Relaxed structures from a DFT study of the reaction BH2* → BH* + H* (decomposition of an adsorbed fragment; the group's H moves to a surface Si atom that is three or more bonds from its site, and its B atom bonds to a surface Si atom that is two bonds from its site) at the two atoms of one dimer (Si-BH2 and Si-H) on otherwise clean Si0.5Ge0.5(001)-2×1, strained to the lattice of Si (−2.0%)

They can include metastable forms and reference structures, such as a clean host or a free molecule. Learned potentials proposed many of the starting structures, and made any amorphous part.

A slab (BGe55H35Si57), relaxed in r2SCAN+rVV10 with the first 64 atoms held:
148
Lattice="15.3748 0 0 0 15.3748 0 0 0 25" pbc="T T F"
H 1.922 0.803 6.033
H 5.766 0.766 6
H 9.609 0.803 6.033
H 13.453 0.766 6
H 1.922 3.04 6.033
H 9.609 3.04 6.033
H 5.766 3.078 6
H 13.453 3.078 6
H 1.922 4.647 6.033
H 5.766 4.647 6.033
H 9.609 4.61 6
H 13.453 4.61 6
H 1.922 6.884 6.033
H 5.766 6.884 6.033
H 9.609 6.921 6
H 13.453 6.921 6
H 1.922 8.453 6
H 5.766 8.453 6
H 9.609 8.453 6
H 13.453 8.491 6.033
H 13.453 10.728 6.033
H 1.922 10.765 6
H 5.766 10.765 6
H 9.609 10.765 6
H 1.922 12.335 6.033
H 5.766 12.335 6.033
H 9.609 12.297 6
H 13.453 12.335 6.033
H 1.922 14.571 6.033
H 5.766 14.571 6.033
H 9.609 14.609 6
H 13.453 14.571 6.033
Si 1.922 1.922 7.018
Ge 5.766 1.922 7.018
Si 9.609 1.922 7.018
Ge 13.453 1.922 7.018
Si 1.922 5.766 7.018
Si 5.766 5.766 7.018
Ge 9.609 5.766 7.018
Ge 13.453 5.766 7.018
Ge 1.922 9.609 7.018
Ge 5.766 9.609 7.018
Ge 9.609 9.609 7.018
Si 13.453 9.609 7.018
Si 1.922 13.453 7.018
Si 5.766 13.453 7.018
Ge 9.609 13.453 7.018
Si 13.453 13.453 7.018
Si 0 1.922 8.424
Ge 3.844 1.922 8.424
Si 7.687 1.922 8.424
Ge 11.531 1.922 8.424
Ge 0 5.766 8.424
Si 3.844 5.766 8.424
Ge 7.687 5.766 8.424
Ge 11.531 5.766 8.424
Ge 0 9.609 8.424
Si 3.844 9.609 8.424
Si 7.687 9.609 8.424
Si 11.531 9.609 8.424
Ge 0 13.453 8.424
Ge 3.844 13.453 8.424
Si 7.687 13.453 8.424
Si 11.531 13.453 8.424
Si 15.315 0.029 9.814
Ge 7.675 3.818 9.837
Ge 15.326 3.815 9.844
Si 3.897 3.87 9.794
Si 11.591 3.85 9.84
Ge 3.814 7.682 9.806
Ge 7.669 7.715 9.842
Ge 11.549 7.713 9.839
Si 15.347 7.684 9.821
Ge 3.871 11.509 9.824
Si 7.708 11.527 9.77
Si 11.567 11.535 9.774
Si 15.37 11.534 9.812
Si 7.669 15.373 9.796
Ge 11.534 15.339 9.87
Ge 3.836 15.37 9.879
Si 1.845 0.024 11.148
Ge 1.976 3.809 11.142
Si 1.869 7.711 11.145
Si 1.909 11.51 11.117
Si 9.636 11.535 11.083
Ge 9.651 3.816 11.192
Si 9.609 7.715 11.17
Si 9.546 15.331 11.181
Si 13.462 0.008 11.3
Ge 5.756 3.843 11.329
Si 13.439 3.832 11.313
Ge 5.722 7.684 11.305
Ge 13.483 7.707 11.318
Ge 5.828 11.552 11.266
Ge 13.477 11.551 11.268
Ge 5.794 15.361 11.33
Si 9.761 9.643 12.437
Si 1.921 1.892 12.524
Si 9.593 1.863 12.53
Ge 1.912 5.78 12.536
Si 1.926 9.626 12.464
Ge 1.9 13.442 12.495
Si 9.564 13.393 12.498
Ge 9.631 5.807 12.567
Si 13.432 1.922 12.689
Ge 5.709 9.627 12.735
Si 13.52 9.641 12.724
Si 13.485 13.486 12.705
Ge 5.722 1.915 12.825
Ge 13.474 5.743 12.791
Ge 5.745 5.783 12.823
Ge 5.798 13.426 12.836
Si 7.849 9.602 13.774
Ge 0.037 1.877 14.036
Si 0.123 9.557 13.989
Si 3.688 9.709 14.044
Ge 11.53 9.702 14.029
Ge 11.466 13.304 13.984
Ge 7.792 1.768 14.129
Si 3.684 1.995 14.085
Ge 11.463 2.053 14.067
Si 0.088 5.921 14.123
Si 3.737 13.276 14.078
Si 7.834 13.458 14.134
Si 0.036 13.58 14.071
Ge 3.75 5.634 14.221
Ge 11.452 5.721 14.166
Ge 7.758 5.912 14.213
Si 0.95 3.901 14.847
Si 2.803 7.701 14.816
Si 0.949 11.58 14.778
Ge 2.846 15.309 14.883
Ge 10.554 15.345 14.871
Ge 8.763 3.835 15.016
Si 8.709 11.429 14.988
Si 10.95 7.763 15.27
Si 8.575 7.884 15.326
Si 0.578 7.78 15.515
Si 11.065 3.846 15.65
Si 8.277 15.277 15.619
Ge 0.467 0.007 15.686
Ge 3.223 11.494 15.669
Ge 11.073 11.515 15.68
Ge 3.208 3.741 15.756
B 7.683 9.581 15.893
H 6.505 9.682 16.067
H 8.419 10.303 16.582
H 11.45 7.839 16.674

A slab (BGe55H35Si57), relaxed in r2SCAN+rVV10 with the first 64 atoms held:
148
Lattice="15.3748 0 0 0 15.3748 0 0 0 25" pbc="T T F"
H 1.922 0.803 6.033
H 5.766 0.766 6
H 9.609 0.803 6.033
H 13.453 0.766 6
H 1.922 3.04 6.033
H 9.609 3.04 6.033
H 5.766 3.078 6
H 13.453 3.078 6
H 1.922 4.647 6.033
H 5.766 4.647 6.033
H 9.609 4.61 6
H 13.453 4.61 6
H 1.922 6.884 6.033
H 5.766 6.884 6.033
H 9.609 6.921 6
H 13.453 6.921 6
H 1.922 8.453 6
H 5.766 8.453 6
H 9.609 8.453 6
H 13.453 8.491 6.033
H 13.453 10.728 6.033
H 1.922 10.765 6
H 5.766 10.765 6
H 9.609 10.765 6
H 1.922 12.335 6.033
H 5.766 12.335 6.033
H 9.609 12.297 6
H 13.453 12.335 6.033
H 1.922 14.571 6.033
H 5.766 14.571 6.033
H 9.609 14.609 6
H 13.453 14.571 6.033
Si 1.922 1.922 7.018
Ge 5.766 1.922 7.018
Si 9.609 1.922 7.018
Ge 13.453 1.922 7.018
Si 1.922 5.766 7.018
Si 5.766 5.766 7.018
Ge 9.609 5.766 7.018
Ge 13.453 5.766 7.018
Ge 1.922 9.609 7.018
Ge 5.766 9.609 7.018
Ge 9.609 9.609 7.018
Si 13.453 9.609 7.018
Si 1.922 13.453 7.018
Si 5.766 13.453 7.018
Ge 9.609 13.453 7.018
Si 13.453 13.453 7.018
Si 0 1.922 8.424
Ge 3.844 1.922 8.424
Si 7.687 1.922 8.424
Ge 11.531 1.922 8.424
Ge 0 5.766 8.424
Si 3.844 5.766 8.424
Ge 7.687 5.766 8.424
Ge 11.531 5.766 8.424
Ge 0 9.609 8.424
Si 3.844 9.609 8.424
Si 7.687 9.609 8.424
Si 11.531 9.609 8.424
Ge 0 13.453 8.424
Ge 3.844 13.453 8.424
Si 7.687 13.453 8.424
Si 11.531 13.453 8.424
Si 7.694 0.002 9.779
Si 15.345 0.028 9.807
Ge 7.627 3.817 9.84
Si 11.565 3.839 9.825
Ge 15.293 3.813 9.838
Si 3.854 3.871 9.789
Si 0.016 7.688 9.822
Ge 3.886 7.689 9.819
Ge 7.697 7.713 9.844
Ge 11.578 7.717 9.847
Ge 3.845 11.502 9.84
Si 7.668 11.531 9.788
Si 11.526 11.531 9.773
Si 15.338 11.533 9.821
Ge 3.874 0 9.867
Ge 11.581 15.343 9.863
Si 1.887 0.032 11.122
Ge 1.925 3.816 11.142
Si 1.929 7.72 11.129
Si 1.869 11.513 11.133
Si 9.6 11.529 11.097
Si 9.587 15.359 11.14
Ge 9.623 3.792 11.16
Si 9.64 7.715 11.176
Si 13.51 -0.002 11.306
Si 13.398 3.812 11.3
Ge 5.69 3.858 11.329
Ge 13.527 7.705 11.319
Ge 5.787 11.521 11.314
Ge 13.418 11.545 11.268
Ge 5.836 15.372 11.312
Ge 5.792 7.705 11.358
Si 1.925 1.888 12.507
Si 9.59 1.859 12.526
Ge 1.922 5.798 12.521
Ge 9.594 5.769 12.523
Si 1.903 9.618 12.473
Si 9.564 9.638 12.466
Si 9.576 13.438 12.452
Ge 1.896 13.471 12.482
Si 13.432 1.912 12.691
Si 13.5 9.637 12.733
Si 13.48 13.468 12.717
Ge 5.711 1.92 12.805
Ge 13.514 5.725 12.769
Ge 5.797 5.774 12.845
Ge 5.774 13.45 12.815
Ge 5.783 9.626 12.86
Ge 0.046 2.038 14.023
Si 3.679 9.517 14.042
Ge 11.451 9.582 13.979
Si 0.103 9.704 14.013
Si 0.046 13.275 14.047
Ge 11.446 13.625 13.998
Si 3.675 1.787 14.069
Ge 11.455 1.827 14.051
Ge 7.766 2.007 14.136
Si 0.117 5.629 14.129
Ge 11.482 5.792 14.122
Si 7.866 9.718 14.083
Si 7.83 13.326 14.055
Si 3.722 13.621 14.083
Ge 7.838 5.701 14.192
Ge 3.76 5.947 14.181
Si 0.959 7.685 14.804
Ge 2.807 11.573 14.842
Si 8.7 15.335 14.828
Ge 2.817 3.847 14.914
Si 10.505 3.81 14.891
Ge 10.485 11.598 14.884
Ge 0.911 15.315 14.9
Si 10.785 7.728 15.308
Si 8.314 7.762 15.311
Si 0.509 11.489 15.535
Si 0.518 3.826 15.611
Si 3.155 7.804 15.601
Si 8.207 11.541 15.583
Ge 3.287 0.012 15.718
Ge 10.977 0.005 15.709
Ge 8.263 3.821 15.809
H 11.45 7.797 16.644
B 8.929 7.788 17.152
H 9.15 6.757 17.715
H 9.174 8.825 17.694

A slab (BGe55H35Si57), relaxed in r2SCAN+rVV10 with the first 64 atoms held:
148
Lattice="15.3748 0 0 0 15.3748 0 0 0 22.5" pbc="T T F"
H 1.922 0.803 6.033
H 5.766 0.766 6
H 9.609 0.803 6.033
H 13.453 0.766 6
H 1.922 3.04 6.033
H 9.609 3.04 6.033
H 5.766 3.078 6
H 13.453 3.078 6
H 1.922 4.647 6.033
H 5.766 4.647 6.033
H 9.609 4.61 6
H 13.453 4.61 6
H 1.922 6.884 6.033
H 5.766 6.884 6.033
H 9.609 6.921 6
H 13.453 6.921 6
H 1.922 8.453 6
H 5.766 8.453 6
H 9.609 8.453 6
H 13.453 8.491 6.033
H 13.453 10.728 6.033
H 1.922 10.765 6
H 5.766 10.765 6
H 9.609 10.765 6
H 1.922 12.335 6.033
H 5.766 12.335 6.033
H 9.609 12.297 6
H 13.453 12.335 6.033
H 1.922 14.571 6.033
H 5.766 14.571 6.033
H 9.609 14.609 6
H 13.453 14.571 6.033
Si 1.922 1.922 7.018
Ge 5.766 1.922 7.018
Si 9.609 1.922 7.018
Ge 13.453 1.922 7.018
Si 1.922 5.766 7.018
Si 5.766 5.766 7.018
Ge 9.609 5.766 7.018
Ge 13.453 5.766 7.018
Ge 1.922 9.609 7.018
Ge 5.766 9.609 7.018
Ge 9.609 9.609 7.018
Si 13.453 9.609 7.018
Si 1.922 13.453 7.018
Si 5.766 13.453 7.018
Ge 9.609 13.453 7.018
Si 13.453 13.453 7.018
Si 0 1.922 8.424
Ge 3.844 1.922 8.424
Si 7.687 1.922 8.424
Ge 11.531 1.922 8.424
Ge 0 5.766 8.424
Si 3.844 5.766 8.424
Ge 7.687 5.766 8.424
Ge 11.531 5.766 8.424
Ge 0 9.609 8.424
Si 3.844 9.609 8.424
Si 7.687 9.609 8.424
Si 11.531 9.609 8.424
Ge 0 13.453 8.424
Ge 3.844 13.453 8.424
Si 7.687 13.453 8.424
Si 11.531 13.453 8.424
Si 15.315 0.029 9.813
Ge 7.675 3.817 9.838
Ge 15.325 3.815 9.844
Si 3.897 3.87 9.794
Si 11.591 3.85 9.84
Ge 3.815 7.682 9.806
Ge 7.669 7.715 9.842
Ge 11.55 7.713 9.839
Si 15.348 7.684 9.821
Ge 3.871 11.509 9.824
Si 7.708 11.527 9.77
Si 11.567 11.535 9.774
Si 15.37 11.534 9.812
Si 7.668 15.373 9.796
Ge 11.534 15.339 9.871
Ge 3.835 15.371 9.879
Si 1.845 0.025 11.147
Ge 1.975 3.81 11.142
Si 1.869 7.711 11.144
Si 1.909 11.511 11.117
Si 9.636 11.535 11.084
Ge 9.651 3.815 11.192
Si 9.609 7.716 11.17
Si 9.545 15.331 11.181
Si 13.461 0.008 11.3
Ge 5.756 3.842 11.33
Si 13.439 3.832 11.313
Ge 5.722 7.683 11.305
Ge 13.483 7.707 11.318
Ge 5.828 11.551 11.266
Ge 13.477 11.551 11.268
Ge 5.793 15.361 11.33
Si 9.762 9.643 12.437
Si 1.919 1.893 12.523
Si 9.592 1.862 12.531
Ge 1.911 5.781 12.536
Si 1.928 9.626 12.463
Ge 1.9 13.444 12.496
Si 9.564 13.393 12.499
Ge 9.632 5.808 12.566
Si 13.432 1.923 12.689
Ge 5.708 9.626 12.734
Si 13.522 9.641 12.724
Si 13.486 13.486 12.704
Ge 5.721 1.915 12.825
Ge 13.475 5.743 12.791
Ge 5.744 5.782 12.824
Ge 5.797 13.426 12.836
Si 7.848 9.603 13.773
Ge 0.036 1.877 14.036
Si 0.125 9.556 13.988
Si 3.688 9.707 14.044
Ge 11.531 9.703 14.029
Ge 11.467 13.303 13.983
Ge 7.791 1.767 14.131
Si 3.681 1.994 14.083
Ge 11.463 2.053 14.068
Si 0.088 5.921 14.124
Si 3.737 13.275 14.079
Si 7.833 13.461 14.134
Si 0.036 13.58 14.071
Ge 3.748 5.632 14.221
Ge 11.453 5.72 14.166
Ge 7.759 5.912 14.212
Si 2.802 7.699 14.815
Si 0.95 11.58 14.777
Si 0.948 3.901 14.85
Ge 2.844 15.308 14.884
Ge 10.554 15.344 14.868
Ge 8.763 3.834 15.016
Si 8.71 11.432 14.983
Si 10.952 7.763 15.269
Si 8.577 7.884 15.325
Si 0.578 7.78 15.517
Si 8.279 15.275 15.624
Ge 0.465 0.007 15.687
Si 11.064 3.845 15.65
Ge 3.223 11.493 15.669
Ge 11.072 11.516 15.68
Ge 3.207 3.738 15.756
B 7.687 9.582 15.892
H 6.508 9.682 16.069
H 8.422 10.301 16.583
H 11.449 7.84 16.674

A slab (BGe55H35Si57), relaxed in r2SCAN+rVV10 with the first 64 atoms held:
148
Lattice="15.3748 0 0 0 15.3748 0 0 0 22.5" pbc="T T F"
H 1.922 0.803 6.033
H 5.766 0.766 6
H 9.609 0.803 6.033
H 13.453 0.766 6
H 1.922 3.04 6.033
H 9.609 3.04 6.033
H 5.766 3.078 6
H 13.453 3.078 6
H 1.922 4.647 6.033
H 5.766 4.647 6.033
H 9.609 4.61 6
H 13.453 4.61 6
H 1.922 6.884 6.033
H 5.766 6.884 6.033
H 9.609 6.921 6
H 13.453 6.921 6
H 1.922 8.453 6
H 5.766 8.453 6
H 9.609 8.453 6
H 13.453 8.491 6.033
H 13.453 10.728 6.033
H 1.922 10.765 6
H 5.766 10.765 6
H 9.609 10.765 6
H 1.922 12.335 6.033
H 5.766 12.335 6.033
H 9.609 12.297 6
H 13.453 12.335 6.033
H 1.922 14.571 6.033
H 5.766 14.571 6.033
H 9.609 14.609 6
H 13.453 14.571 6.033
Si 1.922 1.922 7.018
Ge 5.766 1.922 7.018
Si 9.609 1.922 7.018
Ge 13.453 1.922 7.018
Si 1.922 5.766 7.018
Si 5.766 5.766 7.018
Ge 9.609 5.766 7.018
Ge 13.453 5.766 7.018
Ge 1.922 9.609 7.018
Ge 5.766 9.609 7.018
Ge 9.609 9.609 7.018
Si 13.453 9.609 7.018
Si 1.922 13.453 7.018
Si 5.766 13.453 7.018
Ge 9.609 13.453 7.018
Si 13.453 13.453 7.018
Si 0 1.922 8.424
Ge 3.844 1.922 8.424
Si 7.687 1.922 8.424
Ge 11.531 1.922 8.424
Ge 0 5.766 8.424
Si 3.844 5.766 8.424
Ge 7.687 5.766 8.424
Ge 11.531 5.766 8.424
Ge 0 9.609 8.424
Si 3.844 9.609 8.424
Si 7.687 9.609 8.424
Si 11.531 9.609 8.424
Ge 0 13.453 8.424
Ge 3.844 13.453 8.424
Si 7.687 13.453 8.424
Si 11.531 13.453 8.424
Si 15.312 0.03 9.818
Ge 7.672 3.817 9.832
Si 11.563 3.847 9.837
Ge 15.305 3.816 9.845
Si 3.889 3.879 9.812
Ge 3.846 7.682 9.792
Ge 7.682 7.715 9.839
Ge 11.539 7.708 9.831
Si 15.349 7.685 9.811
Ge 3.876 11.506 9.83
Si 7.713 11.531 9.766
Si 11.556 11.54 9.763
Si 15.371 11.532 9.818
Si 7.677 15.372 9.801
Ge 11.528 15.337 9.878
Ge 3.849 15.369 9.892
Si 1.889 7.729 11.101
Si 1.91 11.515 11.134
Si 9.639 11.552 11.08
Si 1.844 0.037 11.152
Ge 1.942 3.816 11.161
Ge 9.633 3.828 11.207
Si 9.615 7.723 11.177
Ge 13.463 11.566 11.249
Si 9.546 15.319 11.202
Si 13.461 -0.001 11.308
Ge 5.764 3.843 11.334
Si 13.411 3.806 11.3
Ge 5.741 7.678 11.303
Ge 13.483 7.705 11.294
Ge 5.838 11.559 11.263
Ge 5.812 15.344 11.35
Si 9.735 9.66 12.418
Si 9.588 1.868 12.526
Ge 1.986 5.839 12.516
Si 2.001 9.602 12.466
Si 9.552 13.384 12.529
Ge 1.915 13.455 12.509
Si 1.913 1.898 12.557
Ge 9.606 5.822 12.589
Si 13.408 1.911 12.703
Ge 13.396 5.732 12.745
Ge 5.768 9.63 12.711
Si 13.45 9.644 12.679
Si 13.465 13.477 12.718
Ge 5.751 1.913 12.828
Ge 5.804 5.779 12.829
Ge 5.862 13.411 12.87
Si 7.881 9.638 13.762
Si 0.064 9.653 13.912
Si 0.032 5.716 14.037
Si 3.76 9.698 14.029
Ge 11.488 9.723 14.021
Ge 11.457 13.276 14.011
Ge 0.005 1.808 14.074
Ge 7.811 1.763 14.148
Si 3.709 1.997 14.086
Ge 11.438 2.043 14.075
Si 3.775 13.298 14.071
Si 0.033 13.541 14.071
Ge 3.778 5.685 14.168
Ge 11.42 5.726 14.192
Si 7.887 13.346 14.21
Ge 7.773 5.975 14.285
Si 1.05 3.779 14.837
Si 0.931 7.697 14.763
Si 1.051 11.585 14.773
Ge 2.873 15.314 14.899
Ge 10.544 15.324 14.876
Ge 8.741 3.853 15.039
Si 3.257 7.751 15.24
Si 10.925 7.788 15.271
Si 8.633 11.355 15.321
Si 8.551 7.993 15.397
Ge 3.305 11.489 15.64
Si 8.278 15.249 15.621
Ge 3.292 3.782 15.723
Si 11.053 3.834 15.66
Ge 11.079 11.497 15.708
Ge 0.485 15.321 15.7
B 7.663 9.715 15.884
H 6.472 9.706 16.035
H 3.493 7.844 16.709
H 11.485 7.868 16.654

A slab (BGe55H37Si57), relaxed in r2SCAN+rVV10 with the first 64 atoms held:
150
Lattice="15.3748 0 0 0 15.3748 0 0 0 22.5" pbc="T T F"
H 1.922 0.803 6.033
H 5.766 0.766 6
H 9.609 0.803 6.033
H 13.453 0.766 6
H 1.922 3.04 6.033
H 9.609 3.04 6.033
H 5.766 3.078 6
H 13.453 3.078 6
H 1.922 4.647 6.033
H 5.766 4.647 6.033
H 9.609 4.61 6
H 13.453 4.61 6
H 1.922 6.884 6.033
H 5.766 6.884 6.033
H 9.609 6.921 6
H 13.453 6.921 6
H 1.922 8.453 6
H 5.766 8.453 6
H 9.609 8.453 6
H 13.453 8.491 6.033
H 13.453 10.728 6.033
H 1.922 10.765 6
H 5.766 10.765 6
H 9.609 10.765 6
H 1.922 12.335 6.033
H 5.766 12.335 6.033
H 9.609 12.297 6
H 13.453 12.335 6.033
H 1.922 14.571 6.033
H 5.766 14.571 6.033
H 9.609 14.609 6
H 13.453 14.571 6.033
Si 1.922 1.922 7.018
Ge 5.766 1.922 7.018
Si 9.609 1.922 7.018
Ge 13.453 1.922 7.018
Si 1.922 5.766 7.018
Si 5.766 5.766 7.018
Ge 9.609 5.766 7.018
Ge 13.453 5.766 7.018
Ge 1.922 9.609 7.018
Ge 5.766 9.609 7.018
Ge 9.609 9.609 7.018
Si 13.453 9.609 7.018
Si 1.922 13.453 7.018
Si 5.766 13.453 7.018
Ge 9.609 13.453 7.018
Si 13.453 13.453 7.018
Si 0 1.922 8.424
Ge 3.844 1.922 8.424
Si 7.687 1.922 8.424
Ge 11.531 1.922 8.424
Ge 0 5.766 8.424
Si 3.844 5.766 8.424
Ge 7.687 5.766 8.424
Ge 11.531 5.766 8.424
Ge 0 9.609 8.424
Si 3.844 9.609 8.424
Si 7.687 9.609 8.424
Si 11.531 9.609 8.424
Ge 0 13.453 8.424
Ge 3.844 13.453 8.424
Si 7.687 13.453 8.424
Si 11.531 13.453 8.424
Si 7.669 -0.001 9.799
Si 15.32 0.031 9.814
Ge 7.669 3.818 9.841
Si 11.579 3.85 9.844
Ge 15.319 3.813 9.845
Si 3.889 3.872 9.803
Ge 3.83 7.682 9.797
Ge 7.666 7.714 9.84
Ge 11.547 7.709 9.836
Si 15.359 7.684 9.81
Si 0.005 11.534 9.814
Ge 3.865 11.51 9.826
Si 7.7 11.529 9.768
Si 11.563 11.539 9.766
Ge 11.533 15.338 9.875
Ge 3.841 15.37 9.885
Si 1.882 7.71 11.122
Si 1.91 11.5 11.137
Si 9.635 11.542 11.07
Si 1.847 0.029 11.153
Ge 1.959 3.814 11.154
Ge 9.641 3.826 11.206
Si 9.607 7.705 11.164
Ge 13.474 11.56 11.25
Si 9.544 15.33 11.189
Si 13.467 0.013 11.3
Si 13.428 3.824 11.312
Ge 5.754 3.857 11.339
Ge 5.727 7.679 11.308
Ge 13.495 7.695 11.297
Ge 5.821 11.551 11.265
Ge 5.801 15.357 11.343
Si 9.71 9.643 12.404
Si 1.916 1.894 12.54
Si 9.586 1.865 12.534
Ge 1.947 5.797 12.507
Si 1.97 9.601 12.467
Ge 1.906 13.446 12.5
Si 9.531 13.386 12.498
Ge 9.607 5.817 12.596
Si 13.433 1.92 12.703
Ge 5.716 9.628 12.725
Si 13.542 9.639 12.678
Si 13.512 13.484 12.699
Ge 5.72 1.922 12.825
Ge 13.457 5.741 12.781
Ge 5.748 5.79 12.847
Ge 5.812 13.42 12.85
Si 7.848 9.641 13.756
Ge 11.533 9.594 13.934
Ge 11.464 13.423 13.935
Si 0.133 9.606 13.953
Si 3.702 9.682 14.048
Ge 0.031 1.845 14.067
Ge 7.788 1.79 14.136
Si 3.688 2.019 14.096
Ge 11.456 2.072 14.074
Si 0.104 5.824 14.059
Si 3.744 13.304 14.079
Si 0.051 13.567 14.085
Ge 3.71 5.719 14.174
Ge 11.442 5.724 14.18
Si 7.844 13.394 14.168
Ge 7.748 5.971 14.271
Si 1.014 11.59 14.787
Ge 10.503 0.024 14.912
Si 1.006 3.843 14.857
Ge 2.858 15.333 14.897
Ge 8.744 3.868 15.03
Si 0.754 7.746 15.257
Si 3.153 7.759 15.28
Si 10.913 7.761 15.287
Si 8.462 11.386 15.318
Ge 10.872 11.492 15.266
Si 8.544 7.983 15.383
Ge 3.276 11.499 15.644
Si 8.231 15.269 15.615
Ge 3.259 3.801 15.727
Si 11.052 3.853 15.661
Ge 0.474 15.359 15.706
B 7.635 9.673 15.895
H 6.445 9.648 16.047
H 0.144 7.795 16.617
H 3.634 7.828 16.691
H 11.482 7.892 16.661
H 11.515 11.509 16.659

A slab (BGe55H35Si57), relaxed in r2SCAN+rVV10 with the first 64 atoms held:
148
Lattice="15.3748 0 0 0 15.3748 0 0 0 22.5" pbc="T T F"
H 1.922 0.803 6.033
H 5.766 0.766 6
H 9.609 0.803 6.033
H 13.453 0.766 6
H 1.922 3.04 6.033
H 9.609 3.04 6.033
H 5.766 3.078 6
H 13.453 3.078 6
H 1.922 4.647 6.033
H 5.766 4.647 6.033
H 9.609 4.61 6
H 13.453 4.61 6
H 1.922 6.884 6.033
H 5.766 6.884 6.033
H 9.609 6.921 6
H 13.453 6.921 6
H 1.922 8.453 6
H 5.766 8.453 6
H 9.609 8.453 6
H 13.453 8.491 6.033
H 13.453 10.728 6.033
H 1.922 10.765 6
H 5.766 10.765 6
H 9.609 10.765 6
H 1.922 12.335 6.033
H 5.766 12.335 6.033
H 9.609 12.297 6
H 13.453 12.335 6.033
H 1.922 14.571 6.033
H 5.766 14.571 6.033
H 9.609 14.609 6
H 13.453 14.571 6.033
Si 1.922 1.922 7.018
Ge 5.766 1.922 7.018
Si 9.609 1.922 7.018
Ge 13.453 1.922 7.018
Si 1.922 5.766 7.018
Si 5.766 5.766 7.018
Ge 9.609 5.766 7.018
Ge 13.453 5.766 7.018
Ge 1.922 9.609 7.018
Ge 5.766 9.609 7.018
Ge 9.609 9.609 7.018
Si 13.453 9.609 7.018
Si 1.922 13.453 7.018
Si 5.766 13.453 7.018
Ge 9.609 13.453 7.018
Si 13.453 13.453 7.018
Si 0 1.922 8.424
Ge 3.844 1.922 8.424
Si 7.687 1.922 8.424
Ge 11.531 1.922 8.424
Ge 0 5.766 8.424
Si 3.844 5.766 8.424
Ge 7.687 5.766 8.424
Ge 11.531 5.766 8.424
Ge 0 9.609 8.424
Si 3.844 9.609 8.424
Si 7.687 9.609 8.424
Si 11.531 9.609 8.424
Ge 0 13.453 8.424
Ge 3.844 13.453 8.424
Si 7.687 13.453 8.424
Si 11.531 13.453 8.424
Si 7.67 -0.001 9.798
Si 15.321 0.031 9.812
Ge 7.669 3.818 9.84
Ge 15.32 3.813 9.846
Si 3.89 3.872 9.802
Si 11.578 3.85 9.844
Ge 3.822 7.681 9.799
Ge 7.664 7.715 9.841
Ge 11.544 7.71 9.836
Si 15.359 7.684 9.811
Si 0.007 11.533 9.814
Ge 3.867 11.51 9.825
Si 7.704 11.529 9.77
Si 11.563 11.539 9.767
Ge 11.533 15.338 9.875
Ge 3.844 15.37 9.883
Si 1.85 0.026 11.149
Si 1.876 7.708 11.132
Si 1.912 11.497 11.137
Si 9.638 11.546 11.078
Ge 1.961 3.809 11.153
Ge 9.641 3.826 11.205
Si 9.606 7.708 11.167
Ge 13.475 11.561 11.248
Si 9.544 15.331 11.19
Si 13.469 0.016 11.297
Si 13.428 3.824 11.31
Ge 5.755 3.855 11.338
Ge 5.721 7.675 11.305
Ge 13.492 7.693 11.294
Ge 5.823 11.553 11.265
Ge 5.802 15.358 11.341
Si 9.704 9.648 12.414
Si 1.918 1.889 12.536
Si 9.586 1.867 12.535
Ge 1.95 5.791 12.518
Si 1.971 9.601 12.476
Ge 1.909 13.445 12.495
Si 9.523 13.388 12.508
Ge 9.604 5.817 12.594
Si 13.433 1.921 12.702
Ge 5.712 9.625 12.718
Si 13.539 9.638 12.674
Si 13.519 13.487 12.694
Ge 5.721 1.921 12.825
Ge 13.449 5.741 12.778
Ge 5.749 5.787 12.846
Ge 5.812 13.422 12.851
Si 7.836 9.633 13.755
Ge 11.542 9.588 13.942
Ge 11.476 13.428 13.935
Si 0.121 9.611 13.96
Ge 0.034 1.846 14.059
Ge 7.788 1.786 14.136
Si 3.688 2.021 14.094
Ge 11.457 2.075 14.072
Si 0.088 5.822 14.067
Si 3.708 9.687 14.05
Si 3.744 13.305 14.076
Si 0.056 13.572 14.08
Ge 3.718 5.712 14.181
Ge 11.437 5.721 14.179
Si 7.838 13.398 14.177
Ge 7.747 5.97 14.269
Si 1.012 11.593 14.785
Ge 10.508 0.026 14.907
Si 1.003 3.846 14.855
Ge 2.859 15.334 14.894
Ge 8.741 3.865 15.029
Si 0.777 7.745 15.206
Si 3.169 7.759 15.278
Si 10.91 7.755 15.29
Si 8.446 11.383 15.317
Ge 10.863 11.497 15.261
Si 8.541 7.981 15.383
Ge 3.277 11.502 15.644
Si 8.236 15.271 15.622
Ge 3.257 3.797 15.731
Si 11.049 3.851 15.661
Ge 0.475 15.363 15.703
B 7.624 9.67 15.89
H 6.435 9.639 16.052
H 3.642 7.83 16.691
H 11.478 7.879 16.664
